Relaxed structures from a DFT study of the Ru vacancy at the basal ⟨a⟩ edge dislocation in Ru (P63/mmc)

They can include metastable forms and reference structures, such as a clean host or a free molecule. Learned potentials proposed many of the starting structures, and made any amorphous part.

The defect in the dipole's cell (Ru743), relaxed in PBEsol with the first 500 atoms held:
743
Lattice="41.8698 0 0 0.0729 25.5336 2.3305 0 0 9.3219" pbc="T T T"
Ru 9.901 5.577 0.554
Ru 15.733 1.311 0.733
Ru 7.262 1.406 0.698
Ru 10.095 1.443 0.69
Ru 12.938 1.419 0.696
Ru 16.022 5.474 0.738
Ru 13.245 5.621 0.669
Ru 26.88 0.746 0.822
Ru 29.653 0.678 0.839
Ru 24.102 0.865 0.804
Ru 21.319 1.009 0.784
Ru 18.534 1.159 0.763
Ru 26.981 4.971 0.786
Ru 24.264 5.072 0.781
Ru 21.541 5.201 0.775
Ru 18.815 5.339 0.767
Ru 8.628 3.496 1.405
Ru 11.547 3.532 1.365
Ru 31.076 15.544 1.428
Ru 28.512 15.559 1.446
Ru 20.036 3.173 1.536
Ru 17.249 3.324 1.504
Ru 14.428 3.473 1.461
Ru 25.691 7.139 1.548
Ru 28.376 7.061 1.546
Ru 28.44 11.312 1.517
Ru 25.809 11.398 1.529
Ru 23.187 11.537 1.545
Ru 25.926 15.669 1.498
Ru 23.345 15.846 1.531
Ru 28.304 2.821 1.577
Ru 25.554 2.906 1.566
Ru 22.799 3.031 1.552
Ru 23.013 7.254 1.551
Ru 20.35 7.39 1.56
Ru 17.712 7.539 1.58
Ru 15.136 7.723 1.636
Ru 20.576 11.691 1.563
Ru 17.971 11.848 1.583
Ru 15.368 11.998 1.605
Ru 7.533 12.089 1.621
Ru 10.146 12.115 1.636
Ru 12.755 12.094 1.623
Ru 20.738 16.004 1.55
Ru 18.112 16.15 1.561
Ru 4.835 16.262 1.568
Ru 7.493 16.35 1.574
Ru 15.468 16.273 1.569
Ru 10.153 16.38 1.577
Ru 12.812 16.356 1.575
Ru 12.62 7.874 1.74
Ru 10.159 7.818 1.769
Ru 11.422 5.6 2.842
Ru 8.68 5.588 2.918
Ru 28.592 17.646 2.932
Ru 31.086 17.719 2.886
Ru 33.555 17.657 2.933
Ru 8.665 1.425 3.028
Ru 11.523 1.447 3.008
Ru 14.332 1.374 3.049
Ru 28.467 13.443 3.032
Ru 26.085 17.808 3.018
Ru 36.075 17.835 3.034
Ru 25.491 0.802 3.143
Ru 22.711 0.936 3.125
Ru 19.927 1.083 3.104
Ru 17.135 1.235 3.081
Ru 28.34 4.937 3.118
Ru 25.622 5.018 3.114
Ru 22.904 5.135 3.109
Ru 20.179 5.269 3.102
Ru 17.424 5.408 3.087
Ru 14.637 5.551 3.055
Ru 28.409 9.181 3.082
Ru 25.753 9.265 3.088
Ru 23.11 9.389 3.096
Ru 20.483 9.535 3.108
Ru 17.877 9.694 3.126
Ru 25.853 13.541 3.052
Ru 23.251 13.691 3.074
Ru 20.646 13.848 3.094
Ru 18.035 14.002 3.112
Ru 15.413 14.139 3.127
Ru 7.516 14.218 3.138
Ru 12.781 14.225 3.141
Ru 10.149 14.255 3.145
Ru 23.505 17.998 3.076
Ru 38.666 18.003 3.083
Ru 20.871 18.149 3.099
Ru 41.309 18.143 3.099
Ru 2.106 18.274 3.105
Ru 18.208 18.285 3.106
Ru 4.784 18.389 3.108
Ru 15.529 18.399 3.109
Ru 7.47 18.469 3.11
Ru 10.157 18.503 3.111
Ru 12.845 18.476 3.11
Ru 23.964 22.217 3.147
Ru 21.185 22.365 3.122
Ru 1.918 22.499 3.104
Ru 18.419 22.509 3.104
Ru 4.67 22.621 3.091
Ru 15.664 22.633 3.09
Ru 7.418 22.709 3.08
Ru 10.166 22.745 3.076
Ru 12.916 22.717 3.08
Ru 28.269 0.706 3.165
Ru 15.295 9.866 3.158
Ru 7.577 9.971 3.202
Ru 10.145 9.992 3.228
Ru 12.716 9.982 3.209
Ru 26.804 22.048 3.212
Ru 35.439 22.073 3.187
Ru 29.651 22.044 3.258
Ru 32.563 22.01 3.283
Ru 10.095 3.496 3.707
Ru 12.965 3.523 3.729
Ru 15.847 3.402 3.819
Ru 7.219 3.535 3.766
Ru 29.798 15.538 3.765
Ru 32.359 15.541 3.765
Ru 27.219 15.601 3.803
Ru 24.638 15.758 3.849
Ru 6.004 24.78 3.836
Ru 14.339 24.794 3.835
Ru 8.776 24.852 3.818
Ru 11.563 24.857 3.816
Ru 26.929 2.857 3.902
Ru 24.178 2.965 3.89
Ru 21.42 3.101 3.875
Ru 18.645 3.248 3.851
Ru 27.032 7.095 3.877
Ru 24.351 7.192 3.88
Ru 21.679 7.32 3.885
Ru 19.028 7.463 3.896
Ru 16.419 7.627 3.931
Ru 27.124 11.348 3.852
Ru 24.496 11.463 3.868
Ru 21.881 11.614 3.884
Ru 19.273 11.769 3.903
Ru 16.671 11.926 3.925
Ru 14.065 12.057 3.946
Ru 22.046 15.927 3.871
Ru 19.427 16.079 3.886
Ru 3.511 16.205 3.895
Ru 16.792 16.215 3.895
Ru 6.163 16.311 3.901
Ru 14.141 16.321 3.902
Ru 8.823 16.374 3.906
Ru 11.482 16.376 3.906
Ru 25.163 20.055 3.914
Ru 37.018 20.067 3.911
Ru 22.414 20.2 3.89
Ru 39.795 20.197 3.889
Ru 0.649 20.329 3.881
Ru 19.677 20.339 3.882
Ru 3.369 20.455 3.876
Ru 16.955 20.466 3.876
Ru 6.086 20.557 3.871
Ru 8.803 20.618 3.868
Ru 11.521 20.618 3.868
Ru 14.239 20.567 3.871
Ru 25.485 24.225 3.919
Ru 22.684 24.381 3.895
Ru 19.899 24.53 3.872
Ru 17.116 24.674 3.852
Ru 13.884 7.835 4.021
Ru 8.841 12.116 3.961
Ru 11.449 12.112 3.962
Ru 34.244 19.921 3.964
Ru 28.156 19.956 4.011
Ru 28.278 24.123 3.964
Ru 31.118 24.094 3.968
Ru 8.9 7.882 4.086
Ru 11.399 7.853 4.086
Ru 30.942 19.965 4.109
Ru 10.269 5.571 5.209
Ru 29.826 17.681 5.232
Ru 32.326 17.655 5.23
Ru 13.051 5.58 5.301
Ru 27.34 17.704 5.299
Ru 34.816 17.721 5.333
Ru 21.319 1.009 5.445
Ru 18.533 1.158 5.423
Ru 15.732 1.314 5.398
Ru 7.263 1.408 5.362
Ru 10.099 1.441 5.35
Ru 12.938 1.415 5.354
Ru 26.981 4.971 5.446
Ru 24.264 5.072 5.442
Ru 21.542 5.2 5.436
Ru 18.805 5.34 5.428
Ru 16.055 5.485 5.403
Ru 27.08 9.217 5.416
Ru 24.429 9.324 5.422
Ru 21.794 9.461 5.431
Ru 19.177 9.613 5.447
Ru 29.773 13.424 5.356
Ru 27.157 13.481 5.372
Ru 24.552 13.614 5.393
Ru 21.949 13.77 5.415
Ru 19.341 13.926 5.434
Ru 24.804 17.913 5.388
Ru 37.364 17.922 5.394
Ru 22.193 18.076 5.422
Ru 39.986 18.074 5.423
Ru 0.77 18.21 5.434
Ru 19.542 18.219 5.433
Ru 3.444 18.335 5.437
Ru 16.87 18.346 5.438
Ru 6.126 18.435 5.439
Ru 14.188 18.442 5.44
Ru 8.813 18.493 5.441
Ru 11.502 18.498 5.441
Ru 0.54 22.431 5.442
Ru 19.799 22.439 5.442
Ru 3.295 22.563 5.428
Ru 17.041 22.574 5.428
Ru 6.044 22.671 5.416
Ru 8.793 22.734 5.408
Ru 11.54 22.739 5.406
Ru 14.29 22.681 5.415
Ru 26.879 0.745 5.482
Ru 29.655 0.68 5.501
Ru 24.102 0.865 5.465
Ru 16.585 9.782 5.469
Ru 14.003 9.938 5.516
Ru 16.725 14.076 5.45
Ru 6.198 14.183 5.463
Ru 8.833 14.246 5.474
Ru 14.098 14.19 5.466
Ru 11.465 14.251 5.474
Ru 25.371 22.137 5.498
Ru 36.843 22.145 5.501
Ru 22.573 22.291 5.466
Ru 8.864 9.995 5.552
Ru 11.425 9.997 5.553
Ru 28.251 22.013 5.587
Ru 31.119 22.04 5.611
Ru 33.997 21.997 5.553
Ru 8.654 3.524 6.037
Ru 11.563 3.492 6.06
Ru 14.411 3.491 6.104
Ru 31.078 15.544 6.089
Ru 28.507 15.555 6.109
Ru 10.173 24.868 6.145
Ru 28.303 2.821 6.237
Ru 25.555 2.905 6.227
Ru 22.8 3.03 6.213
Ru 20.034 3.174 6.195
Ru 17.253 3.323 6.17
Ru 25.691 7.139 6.209
Ru 28.375 7.061 6.207
Ru 23.013 7.254 6.212
Ru 20.35 7.39 6.219
Ru 17.717 7.541 6.242
Ru 28.44 11.312 6.177
Ru 25.809 11.4 6.19
Ru 23.187 11.538 6.206
Ru 20.576 11.691 6.224
Ru 17.971 11.849 6.244
Ru 25.928 15.674 6.16
Ru 23.345 15.846 6.192
Ru 20.739 16.005 6.21
Ru 18.112 16.15 6.222
Ru 4.835 16.262 6.229
Ru 7.493 16.349 6.235
Ru 15.468 16.273 6.23
Ru 10.152 16.38 6.238
Ru 12.812 16.356 6.235
Ru 23.795 20.131 6.23
Ru 38.414 20.13 6.224
Ru 21.04 20.27 6.215
Ru 41.158 20.264 6.215
Ru 2.01 20.394 6.209
Ru 18.316 20.404 6.209
Ru 4.727 20.509 6.204
Ru 15.597 20.52 6.204
Ru 7.445 20.594 6.2
Ru 10.162 20.626 6.198
Ru 12.879 20.6 6.2
Ru 24.083 24.305 6.236
Ru 21.291 24.456 6.213
Ru 18.507 24.604 6.193
Ru 4.617 24.726 6.174
Ru 15.727 24.736 6.174
Ru 7.388 24.823 6.159
Ru 12.949 24.831 6.153
Ru 15.139 7.734 6.302
Ru 15.369 11.998 6.266
Ru 7.533 12.088 6.28
Ru 10.145 12.115 6.297
Ru 12.755 12.094 6.286
Ru 26.579 19.988 6.261
Ru 35.618 19.996 6.271
Ru 29.694 24.09 6.309
Ru 32.552 24.109 6.29
Ru 26.886 24.164 6.268
Ru 10.139 7.82 6.431
Ru 12.633 7.89 6.387
Ru 32.526 19.946 6.404
Ru 29.79 19.934 6.478
Ru 8.727 5.606 7.514
Ru 31.066 17.72 7.548
Ru 11.46 5.591 7.553
Ru 33.562 17.645 7.607
Ru 28.604 17.662 7.579
Ru 17.135 1.237 7.741
Ru 8.673 1.441 7.674
Ru 11.529 1.432 7.689
Ru 14.325 1.382 7.705
Ru 14.614 5.551 7.693
Ru 28.409 9.181 7.743
Ru 25.753 9.266 7.749
Ru 28.466 13.443 7.695
Ru 25.854 13.541 7.713
Ru 23.251 13.691 7.735
Ru 26.087 17.817 7.684
Ru 36.074 17.832 7.694
Ru 23.509 18.001 7.739
Ru 38.669 18.001 7.742
Ru 7.418 22.709 7.742
Ru 10.167 22.744 7.737
Ru 12.915 22.716 7.74
Ru 28.265 0.705 7.822
Ru 25.493 0.8 7.807
Ru 22.712 0.935 7.785
Ru 19.926 1.083 7.765
Ru 28.34 4.937 7.779
Ru 25.622 5.018 7.775
Ru 22.904 5.135 7.77
Ru 20.178 5.269 7.763
Ru 17.427 5.41 7.752
Ru 23.109 9.389 7.757
Ru 20.483 9.535 7.768
Ru 17.878 9.694 7.788
Ru 15.296 9.871 7.82
Ru 20.646 13.849 7.755
Ru 18.035 14.002 7.772
Ru 15.413 14.14 7.789
Ru 7.516 14.219 7.8
Ru 12.781 14.225 7.801
Ru 10.149 14.255 7.806
Ru 20.871 18.149 7.758
Ru 41.309 18.143 7.761
Ru 2.105 18.275 7.767
Ru 18.207 18.285 7.767
Ru 4.785 18.389 7.769
Ru 15.53 18.399 7.77
Ru 7.469 18.47 7.771
Ru 10.158 18.503 7.772
Ru 12.845 18.476 7.771
Ru 23.968 22.215 7.813
Ru 21.182 22.366 7.782
Ru 1.919 22.499 7.765
Ru 18.419 22.508 7.765
Ru 4.671 22.622 7.751
Ru 15.664 22.633 7.752
Ru 7.572 9.978 7.861
Ru 10.147 9.992 7.889
Ru 12.711 9.979 7.872
Ru 32.588 22.04 7.914
Ru 26.789 22.065 7.855
Ru 35.429 22.061 7.863
Ru 29.669 22.006 7.952
Ru 7.233 3.523 8.403
Ru 10.09 3.501 8.373
Ru 12.978 3.547 8.415
Ru 29.799 15.545 8.422
Ru 32.359 15.534 8.429
Ru 21.419 3.101 8.536
Ru 18.647 3.249 8.515
Ru 15.836 3.402 8.469
Ru 27.032 7.094 8.539
Ru 24.351 7.193 8.541
Ru 21.679 7.32 8.545
Ru 27.124 11.346 8.514
Ru 24.496 11.464 8.529
Ru 21.881 11.613 8.545
Ru 27.218 15.601 8.463
Ru 24.641 15.761 8.508
Ru 22.045 15.927 8.533
Ru 19.428 16.078 8.547
Ru 39.789 20.197 8.549
Ru 0.649 20.33 8.542
Ru 19.678 20.338 8.543
Ru 3.37 20.455 8.537
Ru 16.956 20.466 8.537
Ru 6.086 20.557 8.532
Ru 8.803 20.615 8.529
Ru 11.521 20.622 8.529
Ru 14.238 20.566 8.532
Ru 19.899 24.531 8.533
Ru 17.116 24.675 8.513
Ru 6.003 24.781 8.498
Ru 8.778 24.85 8.479
Ru 14.338 24.793 8.495
Ru 11.565 24.858 8.479
Ru 26.929 2.857 8.563
Ru 24.178 2.964 8.551
Ru 19.03 7.463 8.559
Ru 16.42 7.631 8.595
Ru 19.273 11.769 8.564
Ru 16.671 11.928 8.587
Ru 8.841 12.112 8.62
Ru 11.449 12.118 8.625
Ru 14.064 12.053 8.607
Ru 3.511 16.204 8.556
Ru 16.792 16.216 8.557
Ru 6.163 16.312 8.562
Ru 14.141 16.32 8.564
Ru 8.823 16.373 8.567
Ru 11.483 16.377 8.567
Ru 27.972 19.916 8.646
Ru 34.109 19.956 8.64
Ru 25.195 20.064 8.578
Ru 37.046 20.061 8.569
Ru 22.405 20.2 8.551
Ru 28.279 24.119 8.621
Ru 31.122 24.092 8.628
Ru 25.484 24.228 8.584
Ru 22.684 24.38 8.554
Ru 13.888 7.837 8.66
Ru 8.905 7.877 8.739
Ru 11.405 7.865 8.753
Ru 31.312 19.96 8.766
Ru 29.821 17.669 9.887
Ru 32.321 17.66 9.899
Ru 29.773 13.418 10.015
Ru 27.158 13.485 10.033
Ru 27.336 17.702 9.981
Ru 34.813 17.72 9.978
Ru 24.803 17.91 10.046
Ru 27.08 9.218 10.076
Ru 24.429 9.323 10.083
Ru 21.794 9.461 10.093
Ru 19.177 9.613 10.107
Ru 16.581 9.779 10.133
Ru 24.551 13.611 10.053
Ru 21.949 13.771 10.076
Ru 19.341 13.926 10.095
Ru 16.725 14.075 10.112
Ru 6.198 14.181 10.124
Ru 8.833 14.248 10.134
Ru 11.465 14.249 10.136
Ru 14.098 14.192 10.126
Ru 37.364 17.924 10.055
Ru 22.192 18.076 10.081
Ru 39.985 18.074 10.086
Ru 0.77 18.21 10.094
Ru 19.542 18.219 10.095
Ru 3.444 18.335 10.098
Ru 16.87 18.346 10.099
Ru 6.126 18.434 10.101
Ru 14.188 18.444 10.101
Ru 8.813 18.495 10.102
Ru 11.502 18.497 10.102
Ru 22.571 22.291 10.124
Ru 0.54 22.431 10.102
Ru 19.8 22.439 10.104
Ru 3.295 22.563 10.089
Ru 17.041 22.575 10.089
Ru 6.044 22.671 10.077
Ru 8.793 22.735 10.068
Ru 11.541 22.739 10.069
Ru 14.289 22.68 10.076
Ru 14.004 9.938 10.177
Ru 8.863 10.001 10.21
Ru 11.424 9.991 10.218
Ru 28.238 21.991 10.223
Ru 33.982 22.011 10.238
Ru 25.381 22.137 10.17
Ru 36.852 22.145 10.153
Ru 31.124 22.035 10.268
Ru 4.617 24.724 10.837
Ru 15.725 24.739 10.833
Ru 7.392 24.823 10.816
Ru 12.953 24.833 10.817
Ru 10.167 24.869 10.807
Ru 26.602 19.988 10.945
Ru 35.639 19.993 10.914
Ru 23.791 20.129 10.887
Ru 38.411 20.131 10.888
Ru 21.041 20.27 10.877
Ru 41.159 20.264 10.876
Ru 2.01 20.394 10.87
Ru 18.316 20.404 10.87
Ru 4.728 20.509 10.865
Ru 15.597 20.52 10.865
Ru 7.445 20.593 10.861
Ru 10.162 20.626 10.859
Ru 12.88 20.6 10.861
Ru 26.892 24.157 10.934
Ru 24.082 24.303 10.898
Ru 21.292 24.456 10.874
Ru 18.506 24.604 10.854
Ru 29.687 24.105 10.951
Ru 32.544 24.093 10.967
Ru 29.75 19.946 11.086
Ru 32.478 19.928 11.131
Ru 4.47 1.298 0.74
Ru 4.168 5.47 0.748
Ru 7.101 5.578 0.681
Ru 32.441 0.684 0.838
Ru 35.216 0.753 0.819
Ru 37.989 0.872 0.803
Ru 40.767 1.012 0.784
Ru 1.674 1.151 0.763
Ru 29.7 4.915 0.789
Ru 32.419 4.92 0.787
Ru 35.141 4.976 0.787
Ru 37.853 5.076 0.783
Ru 40.564 5.201 0.778
Ru 1.42 5.335 0.77
Ru 0.186 3.172 1.537
Ru 2.961 3.31 1.514
Ru 5.786 3.47 1.456
Ru 31.067 7.032 1.547
Ru 33.756 7.064 1.549
Ru 36.463 7.145 1.548
Ru 39.114 7.257 1.549
Ru 31.074 11.28 1.512
Ru 33.708 11.315 1.517
Ru 36.342 11.402 1.531
Ru 38.963 11.533 1.547
Ru 33.651 15.553 1.456
Ru 36.232 15.681 1.505
Ru 38.817 15.847 1.536
Ru 31.052 2.791 1.581
Ru 33.802 2.824 1.575
Ru 36.551 2.912 1.566
Ru 39.299 3.041 1.555
Ru 41.754 7.388 1.557
Ru 2.545 7.53 1.578
Ru 5.144 7.698 1.622
Ru 41.576 11.684 1.562
Ru 2.315 11.837 1.581
Ru 4.919 11.983 1.603
Ru 41.429 15.996 1.55
Ru 2.19 16.138 1.561
Ru 7.66 7.887 1.708
Ru 5.595 5.535 3.048
Ru 31.078 13.419 3.022
Ru 33.69 13.444 3.038
Ru 36.603 0.808 3.144
Ru 39.377 0.949 3.126
Ru 0.283 1.081 3.106
Ru 3.069 1.224 3.084
Ru 5.875 1.366 3.051
Ru 31.06 4.91 3.12
Ru 33.775 4.939 3.115
Ru 36.49 5.025 3.11
Ru 39.207 5.147 3.119
Ru 0.061 5.271 3.099
Ru 2.803 5.4 3.091
Ru 31.071 9.155 3.081
Ru 33.73 9.184 3.081
Ru 36.387 9.267 3.087
Ru 39.031 9.381 3.106
Ru 41.661 9.529 3.104
Ru 2.403 9.681 3.122
Ru 36.303 13.546 3.055
Ru 38.905 13.681 3.079
Ru 41.513 13.843 3.095
Ru 2.259 13.99 3.112
Ru 4.883 14.127 3.126
Ru 38.251 22.218 3.148
Ru 41.028 22.363 3.12
Ru 31.046 0.668 3.173
Ru 33.831 0.711 3.159
Ru 4.989 9.848 3.153
Ru 4.371 3.386 3.819
Ru 29.758 11.285 3.844
Ru 32.391 11.288 3.844
Ru 34.943 15.605 3.812
Ru 29.68 2.798 3.911
Ru 32.427 2.8 3.91
Ru 35.176 2.865 3.902
Ru 37.921 2.974 3.896
Ru 40.678 3.107 3.882
Ru 1.57 3.245 3.858
Ru 29.722 7.038 3.877
Ru 32.413 7.041 3.876
Ru 35.095 7.097 3.875
Ru 37.785 7.198 3.893
Ru 40.436 7.322 3.899
Ru 1.231 7.456 3.894
Ru 3.851 7.609 3.922
Ru 35.026 11.344 3.856
Ru 37.654 11.464 3.874
Ru 40.273 11.61 3.888
Ru 1.012 11.757 3.902
Ru 3.616 11.912 3.923
Ru 6.224 12.042 3.942
Ru 37.52 15.773 3.852
Ru 40.12 15.927 3.874
Ru 0.872 16.07 3.887
Ru 36.747 24.238 3.92
Ru 39.54 24.385 3.895
Ru 0.449 24.526 3.874
Ru 3.227 24.664 3.855
Ru 6.404 7.809 3.983
Ru 33.954 24.125 3.956
Ru 40.767 1.008 5.445
Ru 1.674 1.153 5.426
Ru 4.469 1.296 5.399
Ru 29.701 4.919 5.449
Ru 35.135 4.976 5.441
Ru 1.42 5.335 5.425
Ru 4.189 5.465 5.409
Ru 6.969 5.612 5.356
Ru 29.741 9.16 5.411
Ru 32.407 9.157 5.414
Ru 35.066 9.219 5.412
Ru 37.747 9.318 5.444
Ru 40.33 9.469 5.441
Ru 1.094 9.601 5.441
Ru 32.382 13.417 5.357
Ru 34.999 13.487 5.377
Ru 37.605 13.615 5.396
Ru 40.21 13.77 5.417
Ru 0.951 13.916 5.434
Ru 3.569 14.061 5.449
Ru 32.443 0.682 5.499
Ru 35.216 0.754 5.482
Ru 37.988 0.869 5.463
Ru 32.424 4.919 5.452
Ru 37.88 5.082 5.457
Ru 40.532 5.209 5.453
Ru 3.696 9.757 5.468
Ru 6.277 9.923 5.506
Ru 39.644 22.293 5.46
Ru 5.776 3.46 6.131
Ru 33.646 15.56 6.115
Ru 31.053 2.792 6.241
Ru 33.804 2.826 6.238
Ru 36.553 2.917 6.224
Ru 39.3 3.042 6.212
Ru 0.18 3.178 6.196
Ru 2.962 3.313 6.172
Ru 31.066 7.032 6.207
Ru 33.783 7.066 6.209
Ru 36.461 7.14 6.208
Ru 41.749 7.387 6.219
Ru 2.521 7.531 6.234
Ru 31.074 11.279 6.172
Ru 33.711 11.314 6.179
Ru 36.345 11.395 6.187
Ru 38.963 11.531 6.208
Ru 41.575 11.685 6.221
Ru 2.313 11.835 6.242
Ru 36.232 15.683 6.166
Ru 38.818 15.837 6.195
Ru 41.429 16 6.212
Ru 2.189 16.138 6.222
Ru 38.146 24.307 6.236
Ru 40.93 24.452 6.214
Ru 1.838 24.595 6.195
Ru 5.142 7.693 6.282
Ru 4.919 11.983 6.264
Ru 35.342 24.168 6.268
Ru 7.666 7.877 6.38
Ru 3.069 1.224 7.744
Ru 5.871 1.363 7.714
Ru 39.208 5.147 7.734
Ru 5.572 5.539 7.727
Ru 31.072 9.155 7.74
Ru 33.733 9.185 7.745
Ru 36.395 9.257 7.746
Ru 39.03 9.39 7.723
Ru 31.076 13.419 7.682
Ru 33.69 13.443 7.696
Ru 36.304 13.533 7.715
Ru 38.906 13.693 7.739
Ru 31.051 0.667 7.833
Ru 33.828 0.712 7.823
Ru 36.604 0.819 7.801
Ru 39.377 0.939 7.785
Ru 0.282 1.09 7.765
Ru 31.061 4.91 7.78
Ru 33.778 4.939 7.78
Ru 36.499 5.033 7.771
Ru 0.048 5.278 7.761
Ru 2.802 5.401 7.753
Ru 41.654 9.517 7.765
Ru 2.399 9.683 7.786
Ru 4.988 9.844 7.812
Ru 41.512 13.832 7.757
Ru 2.258 13.989 7.772
Ru 4.883 14.126 7.787
Ru 38.255 22.219 7.805
Ru 41.027 22.358 7.781
Ru 37.929 2.976 8.549
Ru 40.669 3.107 8.535
Ru 1.572 3.246 8.516
Ru 4.362 3.386 8.487
Ru 29.722 7.039 8.537
Ru 32.412 7.04 8.536
Ru 35.094 7.098 8.542
Ru 37.786 7.195 8.527
Ru 40.439 7.321 8.537
Ru 29.758 11.286 8.504
Ru 32.39 11.286 8.505
Ru 35.027 11.346 8.514
Ru 37.659 11.46 8.528
Ru 40.269 11.608 8.543
Ru 34.941 15.606 8.471
Ru 37.522 15.768 8.514
Ru 40.12 15.927 8.535
Ru 0.872 16.068 8.547
Ru 0.448 24.522 8.534
Ru 3.227 24.664 8.515
Ru 29.679 2.798 8.57
Ru 32.427 2.8 8.571
Ru 35.177 2.867 8.562
Ru 1.235 7.457 8.557
Ru 3.852 7.607 8.583
Ru 1.011 11.757 8.562
Ru 3.617 11.91 8.582
Ru 6.223 12.046 8.604
Ru 33.956 24.128 8.621
Ru 36.747 24.232 8.579
Ru 39.541 24.39 8.555
Ru 6.407 7.809 8.658
Ru 32.382 13.422 10.019
Ru 34.999 13.483 10.036
Ru 29.74 9.159 10.073
Ru 32.402 9.161 10.072
Ru 35.066 9.22 10.08
Ru 37.715 9.328 10.083
Ru 40.344 9.462 10.093
Ru 1.095 9.605 10.107
Ru 3.697 9.762 10.125
Ru 37.605 13.615 10.057
Ru 40.209 13.767 10.079
Ru 0.95 13.916 10.095
Ru 3.569 14.061 10.11
Ru 39.641 22.289 10.123
Ru 6.281 9.921 10.167
Ru 35.348 24.171 10.926
Ru 38.145 24.308 10.896
Ru 40.93 24.451 10.875
Ru 1.837 24.596 10.854
